Relaxed crystal structures

Ga2ZrS4 (P3m1), relaxed in r2SCAN+rVV10:
{"group": "P3m1", "cell": {"a": 3.626, "c": 13.748}, "sites": [["Zr", "1a", 0, 0, 0], ["S", "1b", "1/3", "2/3", 0.1065], ["S", "1c", "2/3", "1/3", 0.8934], ["S", "1a", 0, 0, 0.3355], ["S", "1a", 0, 0, 0.6654], ["Ga", "1b", "1/3", "2/3", 0.4118], ["Ga", "1b", "1/3", "2/3", 0.5892]]}

Al2HfS4 (P3m1), relaxed in r2SCAN+rVV10:
{"group": "P3m1", "cell": {"a": 3.597, "c": 13.933}, "sites": [["Hf", "1a", 0, 0, 0], ["S", "1b", "1/3", "2/3", 0.1042], ["S", "1c", "2/3", "1/3", 0.8957], ["S", "1a", 0, 0, 0.3333], ["S", "1a", 0, 0, 0.6672], ["Al", "1b", "1/3", "2/3", 0.4073], ["Al", "1b", "1/3", "2/3", 0.5931]]}

Ga2SnS4 (P3m1), relaxed in r2SCAN+rVV10:
{"group": "P3m1", "cell": {"a": 3.619, "c": 13.759}, "sites": [["Sn", "1a", 0, 0, 0], ["S", "1b", "1/3", "2/3", 0.1074], ["S", "1c", "2/3", "1/3", 0.8926], ["S", "1a", 0, 0, 0.335], ["S", "1a", 0, 0, 0.6651], ["Ga", "1b", "1/3", "2/3", 0.4114], ["Ga", "1b", "1/3", "2/3", 0.5887]]}

Ga2HfS4 (P-3m1), relaxed in r2SCAN+rVV10:
{"group": "P-3m1", "cell": {"a": 3.604, "c": 27.299}, "sites": [["Hf", "2c", 0, 0, 0.1081], ["S", "2d", "1/3", "2/3", 0.055], ["S", "2d", "1/3", "2/3", 0.8388], ["S", "2d", "1/3", "2/3", 0.2745], ["S", "2d", "1/3", "2/3", 0.4414], ["Ga", "2d", "1/3", "2/3", 0.6867], ["Ga", "2d", "1/3", "2/3", 0.5974]]}

Be2HfS4 (P-3m1), relaxed in r2SCAN+rVV10:
{"group": "P-3m1", "cell": {"a": 3.545, "c": 11.988}, "sites": [["Hf", "1a", 0, 0, 0], ["S", "2d", "1/3", "2/3", 0.123], ["Be", "2d", "1/3", "2/3", 0.4317], ["S", "2d", "1/3", "2/3", 0.6144]]}

ZnS (R-3m), relaxed in r2SCAN+rVV10:
{"group": "R-3m", "cell": {"a": 3.879, "c": 18.475}, "sites": [["Zn", "6c", 0, 0, 0.3884], ["S", "6c", 0, 0, 0.2501]]}
